Relaxed structures from a DFT study of Co(tmeda)(C2H4) adsorbed on Co(0001)

They can include metastable forms and reference structures, such as a clean host or a free molecule. Learned potentials proposed many of the starting structures, and made any amorphous part.

A slab (C8Co101H20N2, net moment 166.1 μB), relaxed in rev-vdW-DF2 with the first 50 atoms held:
131
Lattice="12.3913 0 0 -6.1956 10.7311 0 0 0 25" pbc="T T F"
Co 0 1.431 6
Co 2.478 1.431 6
Co 4.956 1.431 6
Co 7.435 1.431 6
Co 9.913 1.431 6
Co -1.239 3.577 6
Co 1.239 3.577 6
Co 3.717 3.577 6
Co 6.196 3.577 6
Co 8.674 3.577 6
Co -2.478 5.723 6
Co 0 5.723 6
Co 2.478 5.723 6
Co 4.957 5.723 6
Co 7.435 5.723 6
Co -3.717 7.87 6
Co -1.239 7.87 6
Co 1.239 7.87 6
Co 3.717 7.87 6
Co 6.196 7.87 6
Co -4.957 10.016 6
Co -2.478 10.016 6
Co 0 10.016 6
Co 2.478 10.016 6
Co 4.957 10.016 6
Co 1.239 0.715 8.001
Co 3.717 0.715 8.001
Co 6.196 0.715 8.001
Co 8.674 0.715 8.001
Co 11.152 0.715 8.001
Co 0 2.862 8.001
Co 2.478 2.862 8.001
Co 4.957 2.862 8.001
Co 7.435 2.862 8.001
Co 9.913 2.862 8.001
Co -1.239 5.008 8.001
Co 1.239 5.008 8.001
Co 3.717 5.008 8.001
Co 6.196 5.008 8.001
Co 8.674 5.008 8.001
Co -2.478 7.154 8.001
Co 0 7.154 8.001
Co 2.478 7.154 8.001
Co 4.957 7.154 8.001
Co 7.435 7.154 8.001
Co -3.717 9.3 8.001
Co -1.239 9.3 8.001
Co 1.239 9.3 8.001
Co 3.717 9.3 8.001
Co 6.196 9.3 8.001
Co 4.951 1.431 10.04
Co 7.429 1.432 10.037
Co 9.918 1.439 10.034
Co -1.251 3.573 10.029
Co 1.246 3.579 10.011
Co 3.716 3.57 10.048
Co 6.194 3.574 10.049
Co 8.675 3.574 10.049
Co -2.482 5.727 10.037
Co 0.001 5.727 10.028
Co 2.485 5.727 10.04
Co 4.958 5.719 10.046
Co 7.435 5.715 10.04
Co -3.718 7.877 10.037
Co -1.237 7.871 10.037
Co 1.243 7.872 10.041
Co 3.72 7.867 10.041
Co 6.196 7.873 10.043
Co -2.482 10.014 10.041
Co 0.001 10.017 10.042
Co 2.482 10.017 10.035
Co 4.972 10.013 10.044
Co 0.007 1.425 10.083
Co 2.448 1.42 10.08
Co -4.959 10.03 10.075
Co 3.737 0.737 11.964
Co 6.197 0.718 11.983
Co 8.662 0.715 11.961
Co 11.095 0.705 12.021
Co 0.016 2.932 11.978
Co 2.47 2.875 11.985
Co 4.956 2.864 11.992
Co 7.442 2.86 11.985
Co 9.939 2.863 12.022
Co -1.245 5.022 11.961
Co 1.248 5.028 11.957
Co 3.716 5.006 11.991
Co 6.193 4.998 11.993
Co 8.683 4.994 11.989
Co -2.472 7.149 11.97
Co 4.949 7.147 11.979
Co 7.435 7.109 11.953
Co 0.003 7.161 11.974
Co 2.481 7.158 11.991
Co -3.689 9.287 12.003
Co -1.225 9.303 11.972
Co 1.244 9.304 11.987
Co 3.709 9.294 11.967
Co 6.187 9.277 12.02
Co 1.207 0.726 12.264
C -4.819 9.838 13.666
Co -0.383 1.781 13.884
H -3.875 9.231 13.86
H 6.69 9.22 13.975
C 1.407 0.454 14.236
H 8.758 0.916 14.425
H 0.53 5.037 14.392
H 2.381 0.829 14.574
H 3.999 9.827 14.629
H -1.223 4.895 14.678
H 0.64 0.626 15.029
H 9.161 2.525 15.037
C -0.231 4.755 15.134
H 2.032 3.338 15.157
C 9.197 1.455 15.277
N 10.587 0.992 15.476
N -0.046 3.344 15.525
C 4.369 10.25 15.574
H 5.382 9.868 15.761
C 1.344 3.192 16.002
H -0.13 5.421 16.015
H 8.586 1.248 16.18
H 1.506 2.191 16.421
H -1.948 3.554 16.376
H 3.708 9.923 16.401
C -1.006 3.037 16.609
C 11.135 1.548 16.732
H 1.568 3.943 16.784
H -0.318 1.016 16.959
H 10.441 1.353 17.575
H -0.644 3.443 17.574

A slab (C8Co101H20N2, net moment 166.2 μB), relaxed in rev-vdW-DF2 with the first 50 atoms held:
131
Lattice="12.3913 0 0 -6.1956 10.7311 0 0 0 25" pbc="T T F"
Co 0 1.431 6
Co 2.478 1.431 6
Co 4.956 1.431 6
Co 7.435 1.431 6
Co 9.913 1.431 6
Co -1.239 3.577 6
Co 1.239 3.577 6
Co 3.717 3.577 6
Co 6.196 3.577 6
Co 8.674 3.577 6
Co -2.478 5.723 6
Co 0 5.723 6
Co 2.478 5.723 6
Co 4.957 5.723 6
Co 7.435 5.723 6
Co -3.717 7.87 6
Co -1.239 7.87 6
Co 1.239 7.87 6
Co 3.717 7.87 6
Co 6.196 7.87 6
Co -4.957 10.016 6
Co -2.478 10.016 6
Co 0 10.016 6
Co 2.478 10.016 6
Co 4.957 10.016 6
Co 1.239 0.715 8.001
Co 3.717 0.715 8.001
Co 6.196 0.715 8.001
Co 8.674 0.715 8.001
Co 11.152 0.715 8.001
Co 0 2.862 8.001
Co 2.478 2.862 8.001
Co 4.957 2.862 8.001
Co 7.435 2.862 8.001
Co 9.913 2.862 8.001
Co -1.239 5.008 8.001
Co 1.239 5.008 8.001
Co 3.717 5.008 8.001
Co 6.196 5.008 8.001
Co 8.674 5.008 8.001
Co -2.478 7.154 8.001
Co 0 7.154 8.001
Co 2.478 7.154 8.001
Co 4.957 7.154 8.001
Co 7.435 7.154 8.001
Co -3.717 9.3 8.001
Co -1.239 9.3 8.001
Co 1.239 9.3 8.001
Co 3.717 9.3 8.001
Co 6.196 9.3 8.001
Co -0.005 1.429 10.045
Co 2.471 1.433 10.04
Co 4.955 1.43 10.03
Co 7.439 1.433 10.039
Co 9.91 1.43 10.048
Co -1.243 3.576 10.042
Co 1.236 3.574 10.044
Co 3.713 3.576 10.043
Co 6.194 3.572 10.031
Co 8.676 3.586 10.041
Co -0.005 5.724 10.024
Co 2.474 5.723 10.032
Co 4.95 5.726 10.031
Co 7.434 5.727 10.047
Co 1.233 7.879 10.035
Co 3.721 7.872 10.037
Co 6.206 7.868 10.045
Co -4.96 10.012 10.042
Co -2.485 10.013 10.017
Co 0.006 10.01 10.029
Co 4.954 10.015 10.047
Co -2.481 5.741 10.082
Co -3.699 7.858 10.086
Co -1.25 7.861 10.09
Co 2.475 10.015 10.052
Co 6.15 4.986 11.95
Co 1.233 0.72 11.984
Co 3.711 0.735 11.959
Co 6.195 0.726 11.963
Co 8.666 0.711 11.99
Co 11.145 0.714 11.993
Co -0.001 2.856 11.988
Co 2.473 2.862 11.994
Co 4.948 2.856 11.98
Co 7.426 2.854 11.974
Co 9.91 2.856 11.982
Co -1.209 4.987 11.967
Co 1.247 4.998 11.969
Co 3.706 5.006 11.979
Co 8.65 4.991 12.007
Co 0.047 7.127 12.019
Co 2.487 7.152 11.96
Co 4.952 7.155 11.972
Co 7.422 7.158 12.018
Co -3.719 9.337 11.974
Co 1.214 9.296 12.013
Co 3.708 9.301 11.984
Co 6.189 9.305 11.983
Co -1.252 9.36 11.995
Co -2.464 7.157 12.261
C 8.576 6.318 13.634
H 8.423 5.207 13.842
Co -0.89 8.132 13.873
H 7.637 6.851 13.952
C -2.592 6.825 14.297
H 5.45 0.752 14.418
H 2.135 6.586 14.36
H -2.915 10.668 14.57
H -1.991 6.01 14.711
H 2.337 8.325 14.705
H -2.807 7.619 15.027
H 0.658 10.597 15.028
H 0.185 5.404 15.138
C 2.012 7.365 15.131
C 5.826 0.163 15.269
N 0.595 7.439 15.536
N -1.246 9.718 15.457
C -2.639 10.203 15.528
H -3.329 9.369 15.721
C 0.19 6.094 15.994
H 2.654 7.105 15.997
H 5.819 0.802 16.175
H 3.445 0.216 16.34
H -0.813 6.124 16.44
H 1.219 9.203 16.487
C 0.475 8.411 16.648
C -0.911 9.019 16.715
H 0.901 5.718 16.755
H -1.67 8.237 16.882
H 0.726 7.929 17.613
H -0.968 9.72 17.573

A slab (C8Co101H20N2, net moment 165.9 μB), relaxed in rev-vdW-DF2 with the first 50 atoms held:
131
Lattice="12.3913 0 0 -6.1956 10.7311 0 0 0 25" pbc="T T F"
Co 0 1.431 6
Co 2.478 1.431 6
Co 4.956 1.431 6
Co 7.435 1.431 6
Co 9.913 1.431 6
Co -1.239 3.577 6
Co 1.239 3.577 6
Co 3.717 3.577 6
Co 6.196 3.577 6
Co 8.674 3.577 6
Co -2.478 5.723 6
Co 0 5.723 6
Co 2.478 5.723 6
Co 4.957 5.723 6
Co 7.435 5.723 6
Co -3.717 7.87 6
Co -1.239 7.87 6
Co 1.239 7.87 6
Co 3.717 7.87 6
Co 6.196 7.87 6
Co -4.957 10.016 6
Co -2.478 10.016 6
Co 0 10.016 6
Co 2.478 10.016 6
Co 4.957 10.016 6
Co 1.239 0.715 8.001
Co 3.717 0.715 8.001
Co 6.196 0.715 8.001
Co 8.674 0.715 8.001
Co 11.152 0.715 8.001
Co 0 2.862 8.001
Co 2.478 2.862 8.001
Co 4.957 2.862 8.001
Co 7.435 2.862 8.001
Co 9.913 2.862 8.001
Co -1.239 5.008 8.001
Co 1.239 5.008 8.001
Co 3.717 5.008 8.001
Co 6.196 5.008 8.001
Co 8.674 5.008 8.001
Co -2.478 7.154 8.001
Co 0 7.154 8.001
Co 2.478 7.154 8.001
Co 4.957 7.154 8.001
Co 7.435 7.154 8.001
Co -3.717 9.3 8.001
Co -1.239 9.3 8.001
Co 1.239 9.3 8.001
Co 3.717 9.3 8.001
Co 6.196 9.3 8.001
Co 0.003 1.431 10.031
Co 2.482 1.431 10.023
Co 7.434 1.435 10.047
Co 9.918 1.433 10.03
Co -1.246 3.58 10.037
Co 1.242 3.587 10.034
Co 8.661 3.577 10.046
Co -2.477 5.723 10.047
Co 2.47 5.718 10.028
Co 4.961 5.72 10.017
Co 7.437 5.72 10.042
Co -3.713 7.867 10.045
Co -1.238 7.868 10.048
Co 1.233 7.873 10.038
Co 3.717 7.869 10.03
Co 6.201 7.872 10.04
Co -4.954 10.012 10.043
Co -2.475 10.014 10.041
Co -0.005 10.024 10.041
Co 2.479 10.011 10.031
Co 4.96 10.014 10.042
Co 4.956 1.449 10.082
Co 3.726 3.568 10.088
Co 6.176 3.566 10.086
Co 0.001 5.722 10.051
Co 8.717 0.693 11.947
Co 1.228 0.704 11.968
Co 3.682 0.694 11.968
Co 6.213 0.698 12.005
Co 11.161 0.713 11.978
Co 2.427 2.832 12.016
Co -0.013 2.859 11.959
Co 7.444 2.866 12.019
Co 9.914 2.863 11.973
Co -1.235 5.008 11.985
Co 1.259 5.003 12.01
Co 6.195 5.045 11.973
Co 8.676 5.013 11.984
Co 3.726 5.068 11.994
Co 0.004 7.149 11.989
Co -2.476 7.152 11.993
Co 2.476 7.164 11.962
Co 4.959 7.173 11.959
Co 7.438 7.159 11.985
Co -3.72 9.294 11.989
Co -1.241 9.295 11.982
Co 1.243 9.293 11.973
Co 3.722 9.294 11.979
Co 6.197 9.3 11.994
Co 4.938 2.865 12.256
C 6.3 2.029 13.624
H 6.448 0.917 13.835
H 7.244 2.559 13.942
Co 3.361 3.833 13.87
C 5.081 2.543 14.288
H 0.339 2.267 14.352
H 3.149 7.173 14.426
H 5.333 6.41 14.566
H 4.483 1.733 14.716
H 0.133 4.002 14.71
H 5.301 3.346 15.007
H 1.766 6.252 15.033
H 2.302 1.086 15.106
C 0.461 3.041 15.128
C 2.787 6.571 15.274
N 1.88 3.114 15.53
N 3.691 5.413 15.453
C 5.073 5.929 15.521
H 5.783 5.11 15.701
C 2.291 1.766 15.971
H -0.178 2.772 15.994
H 2.781 7.204 16.184
H 5.172 6.668 16.34
H 3.292 1.795 16.419
H 1.243 4.857 16.512
H 1.58 1.376 16.725
C 2 4.074 16.653
C 3.378 4.701 16.709
H 4.15 3.929 16.864
H 1.768 3.576 17.614
H 3.434 5.398 17.572

A slab (C8Co101H20N2, net moment 166 μB), relaxed in rev-vdW-DF2 with the first 50 atoms held:
131
Lattice="12.3913 0 0 -6.1956 10.7311 0 0 0 25" pbc="T T F"
Co 0 1.431 6
Co 2.478 1.431 6
Co 4.956 1.431 6
Co 7.435 1.431 6
Co 9.913 1.431 6
Co -1.239 3.577 6
Co 1.239 3.577 6
Co 3.717 3.577 6
Co 6.196 3.577 6
Co 8.674 3.577 6
Co -2.478 5.723 6
Co 0 5.723 6
Co 2.478 5.723 6
Co 4.957 5.723 6
Co 7.435 5.723 6
Co -3.717 7.87 6
Co -1.239 7.87 6
Co 1.239 7.87 6
Co 3.717 7.87 6
Co 6.196 7.87 6
Co -4.957 10.016 6
Co -2.478 10.016 6
Co 0 10.016 6
Co 2.478 10.016 6
Co 4.957 10.016 6
Co 1.239 0.715 8.001
Co 3.717 0.715 8.001
Co 6.196 0.715 8.001
Co 8.674 0.715 8.001
Co 11.152 0.715 8.001
Co 0 2.862 8.001
Co 2.478 2.862 8.001
Co 4.957 2.862 8.001
Co 7.435 2.862 8.001
Co 9.913 2.862 8.001
Co -1.239 5.008 8.001
Co 1.239 5.008 8.001
Co 3.717 5.008 8.001
Co 6.196 5.008 8.001
Co 8.674 5.008 8.001
Co -2.478 7.154 8.001
Co 0 7.154 8.001
Co 2.478 7.154 8.001
Co 4.957 7.154 8.001
Co 7.435 7.154 8.001
Co -3.717 9.3 8.001
Co -1.239 9.3 8.001
Co 1.239 9.3 8.001
Co 3.717 9.3 8.001
Co 6.196 9.3 8.001
Co 2.475 1.423 10.011
Co 4.958 1.428 10.029
Co 7.434 1.428 10.036
Co 9.911 1.436 10.041
Co 3.718 3.589 10.03
Co 6.199 3.578 10.038
Co 8.679 3.573 10.037
Co -2.477 5.721 10.042
Co -0.011 5.712 10.043
Co 2.482 5.715 10.034
Co 4.951 5.723 10.05
Co 7.426 5.727 10.039
Co -3.723 7.87 10.046
Co -1.244 7.869 10.041
Co 1.237 7.866 10.035
Co 3.72 7.873 10.038
Co 6.192 7.872 10.048
Co -4.963 10.02 10.048
Co -2.48 10.008 10.04
Co -0.001 10.011 10.042
Co 2.477 10.014 10.042
Co 4.958 10.021 10.039
Co 0.003 1.462 10.08
Co -1.228 3.571 10.074
Co 1.229 3.575 10.084
Co 1.25 0.715 11.983
Co 3.727 0.699 11.956
Co 6.198 0.709 11.974
Co 8.666 0.702 11.973
Co 11.157 0.688 11.964
Co 2.529 2.812 11.977
Co 9.885 2.842 12.007
Co 4.969 2.86 11.962
Co 7.425 2.858 11.97
Co -1.255 5.027 12.019
Co 3.701 4.985 12.024
Co 6.174 5.007 11.989
Co 8.63 5.029 11.952
Co 1.255 5.066 12.022
Co 4.948 7.149 11.985
Co -2.483 7.163 11.979
Co -0.004 7.165 11.968
Co 2.482 7.165 11.961
Co 7.424 7.162 11.991
Co -3.722 9.301 11.991
Co -1.239 9.296 11.99
Co 1.237 9.294 11.987
Co 3.715 9.298 11.984
Co 6.193 9.3 11.992
Co 0.028 2.885 12.261
C -1.466 3.554 13.659
H 9.928 3.038 13.858
Co 1.735 3.738 13.883
H -1.56 4.628 13.966
C -0.313 2.859 14.234
H 4.07 1.286 14.393
H 2.648 6.972 14.429
H -0.475 1.829 14.573
H 0.35 6.664 14.632
H 4.842 2.866 14.678
H 0.213 3.441 15.028
H 3.827 5.805 15.039
C 4.216 2.085 15.135
H 1.849 0.858 15.162
C 2.888 6.319 15.281
N 2.909 2.646 15.527
N 1.781 5.359 15.478
C 0.525 6.128 15.577
H -0.321 5.45 15.762
C 2.07 1.528 16.006
H 4.738 1.658 16.015
H 3.021 6.948 16.185
H 1.125 1.898 16.422
H 4.059 4.177 16.374
H 0.579 6.862 16.405
C 3.135 3.63 16.609
C 1.981 4.602 16.733
H 2.602 0.956 16.791
H 1.046 4.065 16.959
H 3.304 3.112 17.574
H 2.166 5.298 17.577
